Relaxed surfaces of Ba3Sr2Ge2N6 (C2/c)

Miller indices refer to the conventional cell with roughly a = 11.2 Å, b = 6.3 Å, c = 13.9 Å, beta = 90.5°. A slab's termination, or an adsorbate's site, needn't be the most stable one. Unless it was free, the lattice is the bulk crystal's, which may come from another functional.

A (100) slab (12 Ba, 8 Ge, 24 N and 8 Sr atoms), relaxed in r2SCAN:
52
Lattice="6.2783 0 0 0 13.9151 0 0 0 25.2997" pbc="T T F"
Sr 5.428 3.003 8.045
Ba 2.566 6.581 8.027
Sr 0.85 9.961 8.045
Ba 3.712 13.539 8.027
N 0.697 4.85 8.252
N 5.581 11.807 8.252
N 0.773 0.824 8.881
N 5.505 7.782 8.881
N 4.12 4.958 9.238
Ge 5.736 5.881 9.161
N 2.159 11.915 9.238
Ge 0.542 12.839 9.161
Ba 2.216 3.16 9.772
Ba 4.063 10.117 9.772
N 4.441 1.754 10.131
N 1.838 8.711 10.131
Ge 6.098 1.047 10.572
Ge 0.181 8.005 10.572
N 0.104 6.154 11.018
N 6.175 13.111 11.018
Sr 5.265 3.879 11.554
Ba 3.293 6.861 11.566
Sr 1.013 10.837 11.554
Ba 2.985 13.818 11.566
N 0.756 2.037 11.852
N 5.523 8.995 11.852
N 3.895 4.651 13.448
N 2.384 11.608 13.448
Sr 2.126 2.809 13.745
Ba 6.124 6.785 13.734
Sr 4.152 9.766 13.745
Ba 0.154 13.743 13.734
N 3.243 0.534 14.282
N 3.036 7.492 14.282
Ge 2.959 5.641 14.728
Ge 3.32 12.598 14.728
N 1.301 4.935 15.169
N 4.977 11.892 15.169
Ba 5.355 3.528 15.528
Ba 0.924 10.486 15.528
Ge 2.597 0.807 16.139
N 0.981 1.73 16.061
Ge 3.681 7.764 16.139
N 5.298 8.688 16.061
N 3.912 5.864 16.418
N 2.366 12.821 16.418
N 3.836 1.838 17.047
N 2.442 8.796 17.047
Ba 5.705 0.107 17.273
Sr 2.289 3.685 17.254
Ba 0.573 7.065 17.273
Sr 3.989 10.642 17.254

A (101) slab (18 Ba, 12 Ge, 36 N and 12 Sr atoms), relaxed in r2SCAN with the first 28 atoms held:
78
Lattice="6.2783 0 0 0 17.4466 0 0 0 29.2006" pbc="T T F"
Ba 2.204 2.667 12.367
Ba 0.935 11.39 12.367
Ba 6.144 7.65 13.213
Ba 3.273 16.373 13.213
N 2.659 8.674 13.256
N 0.481 17.398 13.256
Sr 5.298 4.149 13.444
Sr 4.119 12.873 13.444
N 4.303 1.744 13.72
N 5.115 10.467 13.72
Ge 5.951 1.279 14.441
N 3.878 5.961 14.371
Ge 3.467 10.002 14.441
N 5.539 14.684 14.371
N 0.739 2.762 14.83
Ge 2.812 7.444 14.759
N 2.4 11.486 14.83
Ge 0.327 16.168 14.759
N 1.163 6.979 15.48
N 1.976 15.703 15.48
Sr 2.159 4.574 15.757
Sr 0.98 13.297 15.757
N 5.798 0.049 15.945
N 3.62 8.772 15.945
Ba 3.005 1.073 15.987
Ba 0.134 9.797 15.987
Ba 5.343 6.056 16.834
Ba 4.074 14.779 16.834
Ba 4.297 7.394 8.064
Ba 0.28 13.412 8.599
Ba 2.397 4.247 8.849
N 5.714 5.402 8.823
N 3.995 14.107 9.02
Sr 1.843 0.43 9.101
Sr 1.146 9.556 9.139
N 2.068 7.152 9.196
N 1.199 15.624 9.361
N 0.682 2.637 9.921
Ge 0.397 6.649 9.921
N 2.493 11.299 9.956
Ge 2.919 15.296 10.016
Ge 5.807 4.094 10.211
N 5.612 8.157 10.228
Ge 3.636 12.761 10.276
N 3.655 16.952 10.506
N 4.163 3.697 10.933
N 5.286 12.208 10.957
Sr 5.203 1.204 11.257
Sr 4.185 9.934 11.268
N 0.551 5.41 11.387
Ba 6.023 15.139 11.474
Ba 3.245 6.392 11.611
N 2.85 14.07 11.558
N 3.429 3.376 17.643
Ba 3.033 11.055 17.59
Ba 0.255 2.308 17.727
N 5.728 12.036 17.814
Sr 2.093 7.512 17.933
Sr 1.075 16.243 17.944
N 0.992 5.239 18.244
N 2.115 13.75 18.267
N 2.623 0.494 18.695
Ge 2.643 4.685 18.925
N 0.667 9.289 18.972
Ge 0.471 13.352 18.989
Ge 3.359 2.15 19.185
N 3.785 6.147 19.245
Ge 5.881 10.797 19.28
N 5.596 14.809 19.279
N 5.08 1.823 19.839
N 4.21 10.295 20.005
Sr 5.133 7.89 20.062
Sr 4.435 17.017 20.099
N 2.283 3.339 20.18
N 0.565 12.045 20.378
Ba 3.881 13.199 20.351
Ba 5.998 4.035 20.602
Ba 1.981 10.053 21.136
